Relaxed structures from a DFT study of these cases:
- an O vacancy near the interface of amorphous HfO2 on amorphous InGa3Zn2O8
- an O vacancy with added F near the interface of amorphous HfO2 on amorphous InGa3Zn2O8

They can include metastable forms and reference structures, such as a clean host or a free molecule. Learned potentials proposed many of the starting structures, and made any amorphous part.

A periodic cell (FGa30Hf40In10O160Zn20, charge +1), relaxed in r2SCAN:
261
Lattice="11 0 0 0 11 0 0 0 25.96" pbc="T T T"
O 6.24 8.418 -0.001
Ga 0.841 4.862 0.132
O 0.6 1.319 0.359
Ga 1.79 9.362 0.518
O 4.502 5.753 0.686
O 4.285 10.983 0.65
O 0.467 8.099 0.836
O 10.248 5.843 0.917
O 3.424 8.457 0.881
Zn 4.772 1.877 0.963
In 9.732 2.429 1.065
O 7.684 9.965 1.299
O 1.803 5.526 1.618
Zn 7.281 0.847 1.704
O 7.163 5.846 1.667
Zn 7.054 7.969 1.75
In 9.775 9.79 1.791
O 1.04 10.361 1.922
Zn 5.697 4.554 1.957
Ga 1.387 1.267 2.1
O 3.138 2.011 2.139
O 6.223 2.617 2.127
Ga 4.505 9.763 2.071
Ga 0.487 6.775 2.245
O 0.579 3.015 2.348
O 8.983 7.767 2.32
O 9.334 0.844 2.45
In 3.462 6.784 2.376
Ga 8.873 5.629 2.488
O 8.935 3.732 2.555
Zn 2.545 3.834 2.553
O 5.234 8.065 2.845
O 5.756 0.058 2.977
O 1.706 7.828 3.148
O 4.197 4.866 3.223
O 10.565 5.804 3.537
O 3.337 10.141 3.456
Zn 7.543 2.916 3.59
Zn 4.011 0.996 3.659
Ga 1.499 9.638 3.697
Ga 0.084 4.05 3.826
O 1.155 0.732 4.045
O 10.305 9.599 3.961
O 8.142 6.029 4.265
In 10.064 0.751 4.468
O 1.831 4.257 4.503
In 9.029 7.929 4.471
Ga 6.723 10.646 4.462
Ga 5.471 7.841 4.705
O 7.092 8.885 4.695
O 3.51 6.883 4.82
O 8.016 0.936 4.944
Ga 3.422 5.023 4.915
O 10.216 2.925 5.001
O 6.645 3.54 5.127
O 3.639 1.931 5.246
Ga 7.242 5.189 5.584
O 1.64 9.325 5.575
O 5.94 6.443 5.774
O 5.844 0.26 5.973
In 1.885 1.139 5.998
Zn 5.132 2.71 6.076
Ga 2.773 8.009 6.07
O 4.565 8.67 6.319
O 9.768 7.819 6.423
O 10.775 0.265 6.522
O 4.256 4.524 6.514
Zn 0.01 9.266 6.626
Ga 7.483 1.088 6.768
Ga 10.417 3.307 6.766
Ga 4.726 10.349 7.087
O 1.019 2.535 7.329
O 10.769 5.04 7.255
O 8.115 5.119 7.252
O 3.026 -0.001 7.412
Ga 9.447 6.413 7.544
Zn 5.528 7.175 7.471
O 6.294 2.277 7.605
O 9.072 2.253 7.566
O 3.277 4.516 7.608
O 2.074 7.366 7.652
Zn 1.514 5.468 7.808
O 8.279 10.706 7.8
Ga 9.92 0.52 8.205
O 7.234 7.608 8.318
O 0.358 9.796 8.627
O 5.739 10.347 8.603
In 7.668 3.58 8.673
Ga 7.406 9.363 8.877
Ga 2.17 10.306 8.893
O 4.508 6.656 9.045
Zn 1.374 2.494 9.104
Zn 5.639 1.291 9.206
F 3.84 2.709 9.233
O 10.136 6.884 9.211
Ga 4.138 4.722 9.367
Ga 2.746 7.38 9.463
O 3.411 9.153 9.594
O 6.026 4.586 9.713
O 2.31 5.484 9.731
Ga 10.656 8.619 9.943
O 1.911 0.738 9.983
O 9.969 1.006 10.024
O 7.234 1.981 10.081
O 8.934 9.343 10.135
In 6.397 6.7 10.193
O 8.861 4.146 10.411
O 1.264 7.874 10.611
O 6.431 8.898 10.572
Ga 9.561 5.857 10.669
Ga 4.805 9.835 10.73
O 4.789 0.672 10.792
O 1.253 3.088 10.837
Ga 8.377 0.903 11.036
Zn 0.476 0.352 11.195
In 3.257 1.946 11.259
O 8.193 6.868 11.259
O 3.696 4.097 11.403
Zn 7.2 3.456 11.518
Ga 1.84 4.815 11.501
O 10.944 5.24 11.706
Ga 7.986 8.813 11.741
O 5.156 6.684 11.885
O 0.026 9.6 11.935
In 10.236 3.138 12.042
O 7.772 10.684 12.264
O 4.44 9.312 12.426
O 8.35 2.117 12.494
Ga 4.787 5.069 12.525
Ga 1.087 8.059 12.512
O 10.986 1.315 12.82
O 2.1 6.335 12.807
O 2.811 0.921 12.978
O 6.237 4.072 12.982
Zn 5.701 8.056 13.217
O 1.421 3.758 13.298
O 10.564 7.364 13.404
O 7.595 8.267 13.436
Zn 10.339 10.421 13.524
Zn 3.439 10.19 13.693
O 9.778 4.135 13.863
Hf 0.249 5.515 13.896
Hf 7.407 0.809 14.12
Hf 1.553 1.962 14.121
O 2.062 8.604 14.087
O 4.27 5.217 14.332
Zn 8.898 7.413 14.567
O 5.712 2.021 14.726
Hf 3.167 6.928 14.716
O 8.909 10.679 14.794
O 4.907 7.927 14.984
Hf 5.73 4.012 15.053
O 0.545 10.844 15.067
O 6.107 10.611 15.257
O 8.448 2.139 15.35
O 1.659 5.663 15.378
O 3.017 2.431 15.509
O 7.333 5.051 15.578
O 10.062 5.949 15.622
O 3.286 10.556 15.564
O 0.369 2.257 15.743
Hf 9.137 4.077 15.842
Hf 9.943 0.873 16.126
Hf 4.588 0.976 16.131
O 7.924 7.841 16.196
Hf 1.532 9.469 16.177
Hf 6.159 8.869 16.432
O 2.678 7.676 16.605
O 10.968 8.113 16.699
O 5.385 3.98 17.026
O 10.956 4.14 17.087
Hf 0.684 6.222 17.097
Hf 1.823 3.01 17.163
O 10.145 10.395 17.501
O 5.954 1.235 17.6
O 5.46 7.213 17.566
O 8.428 4.294 17.739
Hf 9.125 8.508 17.748
Hf 6.849 5.662 17.796
O 3.494 1.886 17.893
O 9.509 1.854 17.886
O 7.494 9.729 17.878
O 4.931 9.75 17.904
O 2.136 10.084 17.916
O 2.187 4.843 18.02
Hf 3.67 8.105 18.432
O 1.04 1.78 18.547
O 8.23 6.868 18.704
Hf 5.275 2.868 18.79
Hf 10.049 3.668 18.921
O 10.743 5.787 18.918
O 1.642 7.528 18.984
Hf 6.406 10.965 19.204
Hf 10.068 0.43 19.255
Hf 2.679 0.509 19.317
O 6.074 4.797 19.41
O 10.127 8.464 19.544
O 3.824 6.481 19.672
O 6.916 2.121 19.782
Hf 1.777 5.639 19.925
O 4.635 0.951 19.983
O 3.257 9.443 20.088
O 8.352 10.827 20.11
O 0.769 10.816 20.195
O 0.733 3.907 20.315
O 8.861 4.548 20.292
O 4.183 3.461 20.417
O 9.858 2.096 20.453
Hf 9.455 6.526 20.456
Hf 0.959 8.794 20.508
O 6.129 9.76 20.902
O 2.373 1.613 21.118
Hf 4.739 5.344 21.164
Hf 7.596 3.274 21.274
O 0.4 6.809 21.271
O 8.047 7.712 21.319
Hf 0.566 2.283 21.511
O 2.654 5.605 21.744
Hf 4.37 9.065 21.849
Hf 8.081 9.655 21.798
O 10.252 9.482 21.927
Hf 4.214 2.026 21.983
O 6.634 4.924 21.971
O 5.28 7.198 22.004
O 2.273 8.459 22.135
O 6.224 2.155 22.497
O 9.125 5.752 22.506
O 4.239 10.982 22.511
O 8.704 2.796 22.908
O 4.239 3.982 22.884
Hf 7.218 6.706 22.939
O 0.494 3.47 23.107
Hf 1.621 6.786 23.061
O 0.425 0.939 23.211
O 7.119 8.755 23.454
O 8.651 10.776 23.483
Hf 10.646 10.166 23.729
Hf 9.676 4.346 23.814
O 3.173 1.732 24.012
O 0.333 8.227 23.972
O 4.24 8.938 23.994
Hf 7.099 2.224 24.393
O 5.775 5.974 24.435
O 3.076 6.356 24.397
O 0.282 5.8 24.478
Hf 3.925 10.877 24.542
O 6.066 0.338 24.689
Hf 1.269 2.165 24.652
O 8.401 6.734 24.748
Hf 4.121 4.486 24.764
O 1.916 10.327 24.94
O 8.029 3.978 24.997
Hf 7.476 9.959 25.126
Hf 4.618 7.466 25.309
O 5.424 3.031 25.409
Hf 10.167 7.369 25.37
O 10.663 3.493 25.497
O 2.315 3.819 25.468
O 9.585 9.438 25.49
Zn 7.208 5.522 25.76
O 8.2 1.324 25.883

A periodic cell (FGa30Hf40In10O160Zn20, net moment 1 μB), relaxed in r2SCAN:
261
Lattice="11 0 0 0 11 0 0 0 25.96" pbc="T T T"
O 6.314 8.32 -0.002
Ga 0.847 4.82 0.174
O 0.591 1.288 0.348
Ga 1.796 9.28 0.538
O 4.5 5.716 0.734
O 0.619 7.894 0.695
O 4.309 10.976 0.655
O 3.471 8.446 0.881
Zn 4.75 1.874 0.963
O 10.239 5.774 0.959
In 9.655 2.452 1.069
O 7.61 9.943 1.345
Zn 7.221 0.847 1.728
O 1.807 5.428 1.687
O 7.156 5.837 1.722
Zn 7.075 7.937 1.808
In 9.697 9.835 1.811
O 0.932 10.293 1.888
Ga 1.336 1.237 2.088
Zn 5.688 4.551 2.112
Ga 4.471 9.741 2.078
O 3.112 1.971 2.172
O 6.181 2.586 2.153
Ga 0.474 6.719 2.234
O 9.085 7.739 2.298
O 0.534 2.981 2.35
O 9.258 0.885 2.458
Ga 8.877 5.59 2.547
In 3.452 6.723 2.461
O 8.862 3.707 2.596
Zn 2.585 3.797 2.608
O 5.191 8.055 2.85
O 1.707 7.831 3.017
O 5.711 0.041 3.062
O 4.163 4.825 3.349
O 3.23 10.17 3.377
Zn 3.982 0.982 3.64
O 10.619 5.738 3.589
Zn 7.5 2.878 3.674
Ga 1.428 9.603 3.666
Ga 0.159 3.994 3.872
O 10.173 9.691 3.925
O 1.117 0.738 4.022
O 8.139 6.086 4.279
In 10.013 0.795 4.484
In 9.104 7.943 4.497
O 7.166 8.907 4.534
Ga 6.798 10.68 4.484
O 1.932 3.887 4.614
Ga 5.478 8.014 4.69
O 3.301 6.743 4.876
O 7.964 1.103 4.95
O 6.406 3.723 4.98
O 10.252 2.943 5.071
Ga 3.382 4.955 5.142
O 1.298 8.967 5.393
O 3.873 1.437 5.519
Ga 7.111 5.295 5.551
O 5.892 6.649 5.83
In 1.738 1.396 5.926
O 4.324 8.948 5.888
Ga 2.672 8.007 6.032
Zn 5.081 2.89 6.176
O 6.101 10.985 6.16
O 10.705 0.339 6.519
O 9.663 7.955 6.503
Ga 4.315 10.747 6.547
Zn 0.013 9.361 6.735
Ga 10.406 3.45 6.831
O 4.029 4.439 6.808
Ga 7.51 1.097 6.853
O 2.482 10.702 7.015
O 8.064 5.091 7.13
O 10.623 5.194 7.306
O 1.022 2.684 7.356
O 6.382 2.382 7.528
Zn 5.698 7.612 7.452
O 9.127 2.321 7.626
Ga 9.192 6.559 7.614
O 2.073 7.527 7.724
O 5.944 9.457 7.979
O 8.33 10.807 7.96
F 4.418 0.517 8.242
Ga 10 0.635 8.268
Zn 0.978 5.977 8.333
O 7.6 7.41 8.39
In 7.733 3.664 8.657
Ga 4.222 4.774 8.731
O 0.368 9.919 8.698
O 4.597 6.74 8.82
Ga 7.665 9.256 8.818
Ga 2.259 10.419 8.802
Zn 1.813 2.716 9.03
O 3.778 3.006 9.207
O 10.303 6.923 9.24
Zn 5.45 1.845 9.253
Ga 2.931 7.49 9.433
O 6.022 4.658 9.517
O 2.447 5.541 9.611
O 3.517 9.288 9.575
O 2.019 0.828 9.932
Ga 10.808 8.723 10.041
O 9.959 1.062 10.097
O 7.218 2.126 10.083
In 6.388 6.655 10.144
O 9.026 9.306 10.179
O 8.89 4.235 10.437
O 6.441 8.965 10.387
O 1.434 7.9 10.614
Ga 9.588 5.944 10.702
O 4.973 0.762 10.834
O 1.169 3.193 10.768
Ga 4.854 9.949 10.764
Ga 8.32 0.969 11.002
Zn 0.572 0.48 11.142
In 3.369 2.016 11.226
O 8.161 6.897 11.245
Ga 1.892 4.861 11.405
Zn 7.309 3.535 11.577
O 0.019 5.369 11.69
Ga 7.956 8.846 11.691
O 3.557 4.042 11.752
O 5.132 6.723 11.82
O 0.164 9.652 11.87
In 10.319 3.165 12.005
O 7.71 10.714 12.198
O 4.531 9.369 12.437
O 8.386 2.126 12.502
Ga 4.776 5.11 12.505
Ga 1.187 8.085 12.507
O 0.031 1.32 12.826
O 2.143 6.364 12.829
O 2.841 0.949 12.926
O 6.268 4.163 12.971
Zn 5.718 8.045 13.211
O 1.294 3.753 13.355
O 10.618 7.454 13.399
O 7.603 8.309 13.394
Zn 10.402 10.447 13.458
Zn 3.48 10.241 13.681
O 9.713 4.235 13.783
Hf 0.262 5.554 13.863
Hf 7.436 0.826 14.078
Hf 1.602 1.979 14.103
O 2.137 8.649 14.085
O 4.325 5.289 14.352
Zn 8.954 7.519 14.527
O 5.755 2.044 14.683
Hf 3.192 6.945 14.723
O 8.942 10.696 14.724
Hf 5.729 4.033 15.034
O 4.931 7.971 14.978
O 0.532 10.78 15.062
O 8.501 2.156 15.328
O 6.14 10.637 15.279
O 1.669 5.693 15.365
O 3.079 2.5 15.489
O 7.313 5.087 15.583
O 10.075 5.983 15.601
O 3.311 10.619 15.561
O 0.457 2.168 15.772
Hf 9.122 4.126 15.779
Hf 9.96 0.857 16.109
Hf 4.626 1.025 16.107
O 7.962 7.92 16.143
Hf 1.57 9.469 16.167
Hf 6.174 8.88 16.436
O 2.712 7.686 16.614
O 0.001 8.121 16.709
O 5.408 3.923 17.018
O 10.952 4.123 17.026
Hf 0.683 6.215 17.077
Hf 1.844 3.004 17.152
O 5.479 7.18 17.542
O 10.117 10.39 17.506
O 5.948 1.197 17.623
O 8.435 4.269 17.693
Hf 9.139 8.5 17.742
Hf 6.841 5.624 17.8
O 9.516 1.827 17.89
O 3.496 1.877 17.887
O 7.496 9.703 17.918
O 2.149 10.107 17.907
O 2.178 4.839 18.012
O 4.953 9.695 17.963
Hf 3.685 8.076 18.445
O 1.046 1.813 18.572
O 8.233 6.846 18.666
Hf 5.274 2.838 18.805
Hf 10.048 3.643 18.877
O 10.742 5.764 18.891
O 1.648 7.515 18.988
Hf 6.39 10.925 19.233
Hf 10.044 0.411 19.268
Hf 2.654 0.514 19.319
O 6.051 4.77 19.408
O 10.128 8.44 19.547
O 3.83 6.455 19.685
O 6.908 2.087 19.799
Hf 1.768 5.625 19.923
O 4.612 0.924 19.998
O 3.234 9.408 20.106
O 8.34 10.801 20.14
O 8.827 4.515 20.228
O 0.76 10.79 20.171
O 0.704 3.912 20.322
O 4.171 3.431 20.426
Hf 9.454 6.485 20.43
O 9.828 2.086 20.472
Hf 0.962 8.773 20.517
O 6.127 9.733 20.958
O 2.341 1.611 21.139
Hf 4.729 5.305 21.176
Hf 7.627 3.232 21.283
O 0.398 6.786 21.261
O 8.045 7.669 21.308
Hf 0.536 2.304 21.531
O 2.642 5.58 21.749
Hf 8.095 9.607 21.818
Hf 4.351 9.024 21.866
O 10.253 9.489 21.924
Hf 4.195 1.989 21.995
O 6.628 4.869 21.971
O 5.292 7.157 22.022
O 2.259 8.428 22.173
O 9.131 5.675 22.431
O 6.214 2.114 22.492
O 4.186 10.94 22.517
O 4.223 3.949 22.896
Hf 7.236 6.638 22.929
O 8.67 2.807 22.97
O 0.443 3.47 23.132
Hf 1.604 6.743 23.078
O 0.415 0.913 23.219
O 7.241 8.654 23.514
O 8.655 10.74 23.511
Hf 10.64 10.137 23.745
Hf 9.607 4.389 23.906
O 0.235 8.165 23.927
O 3.147 1.689 24.027
O 4.292 8.899 24.011
Hf 7.084 2.158 24.397
O 3.091 6.339 24.401
O 0.292 5.764 24.515
O 5.789 5.913 24.461
Hf 3.895 10.832 24.553
O 6.044 0.272 24.652
Hf 1.24 2.161 24.652
O 8.488 6.412 24.703
Hf 4.122 4.458 24.777
O 1.907 10.238 24.948
O 8.029 3.842 25.148
Hf 7.464 9.938 25.161
Hf 4.638 7.426 25.349
O 5.402 2.974 25.391
Hf 10.15 7.331 25.396
O 10.656 3.464 25.521
O 2.316 3.792 25.476
O 9.575 9.378 25.547
Zn 7.166 5.422 25.825
O 8.162 1.205 25.883

A periodic cell (FGa30Hf40In10O160Zn20, charge -1), relaxed in r2SCAN:
261
Lattice="11 0 0 0 11 0 0 0 25.96" pbc="T T T"
O 6.298 8.396 0.019
Ga 0.876 4.818 0.182
O 0.63 1.316 0.386
O 4.481 5.816 0.586
Ga 1.825 9.364 0.558
O 4.346 0.025 0.659
O 3.494 8.506 0.808
O 10.322 5.835 0.947
O 0.428 8.161 0.87
Zn 4.87 1.935 1.003
In 9.753 2.413 1.073
O 7.75 9.957 1.299
O 1.876 5.49 1.627
Zn 7.332 0.808 1.726
O 7.132 5.706 1.815
Zn 7.056 7.952 1.804
In 9.814 9.789 1.792
Ga 4.546 9.75 2.044
O 1.136 10.383 1.989
Ga 1.461 1.306 2.118
O 3.216 2.052 2.127
O 6.402 2.518 2.19
Ga 0.605 6.776 2.236
O 0.691 3.083 2.327
In 3.586 6.724 2.299
O 8.96 7.713 2.287
O 9.378 0.899 2.497
Ga 8.918 5.694 2.517
O 9.131 3.771 2.674
Zn 2.652 3.853 2.692
Zn 5.974 4.375 2.773
O 5.248 8.049 2.826
O 1.91 7.843 2.954
O 5.834 10.976 2.971
O 4.204 4.961 3.406
O 3.435 10.148 3.492
Zn 4.176 0.967 3.619
O 10.678 5.886 3.557
Zn 7.865 2.66 3.713
Ga 10.984 4.071 3.743
Ga 1.655 9.57 3.695
O 10.236 9.628 3.876
O 1.244 0.891 4.057
O 8.294 6.04 4.324
In 9.095 7.956 4.5
Ga 6.783 10.598 4.49
In 10.179 0.688 4.562
O 1.869 4.2 4.628
O 7.126 8.829 4.619
Ga 5.394 7.866 4.71
O 6.59 3.704 4.762
O 8.067 0.98 4.931
O 3.904 2.223 4.945
O 3.44 7.015 5.01
O 10.333 2.936 5.053
Ga 3.44 5.197 5.2
O 1.366 8.964 5.388
In 1.979 2.207 5.542
Ga 7.255 5.215 5.53
O 5.879 6.384 5.686
O 5.926 0.228 5.975
Zn 5.159 2.963 6.127
Ga 2.8 8.28 6.302
O 4.763 8.724 6.293
O 9.676 7.93 6.489
O 10.673 0.25 6.567
Zn 0.024 9.323 6.703
Ga 7.469 1.084 6.785
Ga 10.412 3.422 6.839
O 4.017 4.491 6.836
Ga 4.681 10.466 7.122
O 7.947 5.168 7.243
O 2.862 10.064 7.221
O 1.066 2.708 7.289
O 10.525 5.166 7.315
Zn 5.662 7.274 7.378
F 4.012 1.243 7.509
O 6.419 2.438 7.47
O 9.123 2.312 7.604
Ga 9.091 6.628 7.631
O 2.031 7.452 7.799
O 8.248 10.767 7.863
Ga 9.921 0.564 8.237
Zn 0.916 5.936 8.287
O 7.383 7.619 8.271
In 7.725 3.614 8.683
O 0.304 9.825 8.701
O 5.706 10.336 8.656
Ga 4.21 4.744 8.775
O 4.545 6.684 8.871
Ga 7.381 9.41 8.884
Ga 2.163 10.235 8.881
Zn 1.843 2.625 8.973
Zn 5.359 1.632 9.089
O 10.152 6.896 9.223
O 3.767 3.024 9.287
Ga 2.833 7.401 9.528
O 6.039 4.65 9.602
O 2.364 5.5 9.649
O 1.966 0.765 9.849
O 3.358 9.168 9.854
O 7.134 2.039 10.032
Ga 10.664 8.688 10.041
O 9.887 1.013 10.059
In 6.312 6.668 10.201
O 8.905 9.323 10.16
O 8.86 4.16 10.454
O 6.408 8.829 10.53
O 1.231 7.788 10.638
O 1.139 3.108 10.738
Ga 9.538 5.88 10.697
Ga 4.874 9.956 10.682
O 4.834 0.786 10.759
Ga 8.263 0.94 10.992
Zn 0.522 0.483 11.102
In 3.286 2.021 11.226
O 8.129 6.848 11.238
Ga 1.821 4.786 11.396
Zn 7.124 3.468 11.487
O 10.966 5.306 11.69
Ga 7.933 8.805 11.719
O 3.484 4.025 11.823
O 5.016 6.738 11.869
O 0.086 9.652 11.87
In 10.216 3.154 12
O 7.694 10.69 12.219
O 8.263 2.126 12.483
Ga 4.697 5.114 12.54
Ga 1.097 8.069 12.506
O 4.667 9.544 12.464
O 10.913 1.309 12.785
O 2.701 0.912 12.889
O 6.224 4.185 12.948
O 2.089 6.346 12.855
Zn 5.674 8.095 13.203
O 1.226 3.711 13.343
O 10.561 7.412 13.406
O 7.58 8.257 13.42
Zn 10.315 10.456 13.436
Zn 3.432 10.244 13.627
O 9.667 4.224 13.805
Hf 0.238 5.525 13.866
Hf 7.366 0.818 14.06
Hf 1.48 1.923 14.095
O 2.091 8.658 14.058
O 4.312 5.279 14.408
Zn 8.899 7.431 14.547
O 5.669 2.045 14.665
Hf 3.154 6.94 14.709
O 8.889 10.701 14.725
Hf 5.771 4.043 15.01
O 4.887 7.975 14.978
O 0.512 10.864 15.047
O 8.396 2.155 15.33
O 6.098 10.646 15.286
O 1.648 5.674 15.376
O 2.943 2.415 15.492
O 3.286 10.594 15.535
O 7.349 5.088 15.581
O 10.067 5.965 15.62
O 0.275 2.276 15.725
Hf 9.151 4.079 15.805
Hf 9.884 0.874 16.099
Hf 4.572 1.021 16.098
Hf 1.543 9.504 16.138
O 7.92 7.888 16.171
Hf 6.142 8.886 16.418
O 2.662 7.699 16.598
O 10.968 8.146 16.688
O 5.405 3.946 16.993
Hf 1.786 3.02 17.134
O 10.95 4.157 17.079
Hf 0.674 6.249 17.076
O 5.45 7.202 17.542
O 10.099 10.413 17.494
O 5.917 1.224 17.603
O 8.428 4.297 17.713
Hf 9.114 8.521 17.735
Hf 6.845 5.657 17.773
O 3.468 1.919 17.89
O 9.475 1.861 17.882
O 4.926 9.723 17.937
O 7.476 9.732 17.892
O 2.12 10.134 17.884
O 2.181 4.843 18.012
Hf 3.666 8.099 18.422
O 1.003 1.8 18.536
O 8.224 6.87 18.675
Hf 5.26 2.874 18.779
Hf 10.03 3.673 18.9
O 10.737 5.793 18.902
O 1.635 7.534 18.97
Hf 10.052 0.447 19.244
Hf 6.386 10.964 19.209
Hf 2.651 0.532 19.311
O 6.046 4.806 19.383
O 10.119 8.465 19.533
O 3.821 6.498 19.683
O 6.899 2.118 19.779
Hf 1.766 5.639 19.907
O 4.607 0.949 19.98
O 3.221 9.449 20.08
O 8.347 10.824 20.119
O 0.752 10.817 20.179
O 0.705 3.921 20.316
O 8.834 4.553 20.265
O 4.184 3.465 20.424
Hf 9.45 6.524 20.436
O 9.825 2.109 20.468
Hf 0.957 8.794 20.5
O 6.127 9.765 20.932
O 2.342 1.646 21.121
Hf 4.735 5.347 21.173
Hf 7.611 3.256 21.278
O 0.397 6.811 21.252
O 8.031 7.693 21.301
Hf 0.533 2.32 21.533
O 2.64 5.585 21.726
Hf 4.348 9.071 21.846
Hf 8.087 9.631 21.795
O 10.259 9.458 21.923
Hf 4.2 2.037 21.99
O 6.643 4.913 21.951
O 5.284 7.2 22.028
O 2.263 8.45 22.139
O 6.224 2.151 22.491
O 9.147 5.742 22.479
O 4.208 10.992 22.503
O 4.251 3.996 22.896
O 8.686 2.844 22.952
Hf 7.253 6.663 22.953
O 0.457 3.482 23.136
Hf 1.615 6.763 23.057
O 0.418 0.931 23.22
O 7.23 8.685 23.506
O 8.66 10.771 23.461
Hf 10.65 10.144 23.724
Hf 9.627 4.408 23.908
O 3.164 1.728 24.006
O 0.327 8.2 23.981
O 4.278 8.971 23.969
O 3.117 6.379 24.326
Hf 7.115 2.195 24.396
O 5.837 5.95 24.432
O 0.312 5.79 24.517
Hf 3.934 10.888 24.558
O 6.083 0.316 24.657
Hf 1.265 2.161 24.655
Hf 4.141 4.495 24.797
O 8.475 6.492 24.778
O 1.929 10.32 24.963
O 8.034 3.905 25.115
Hf 7.505 9.963 25.144
Hf 4.669 7.47 25.262
O 5.441 3.012 25.393
O 2.327 3.814 25.44
Hf 10.172 7.342 25.398
O 10.671 3.482 25.522
O 9.585 9.408 25.461
O 8.241 1.256 25.856
Zn 7.098 5.401 25.898
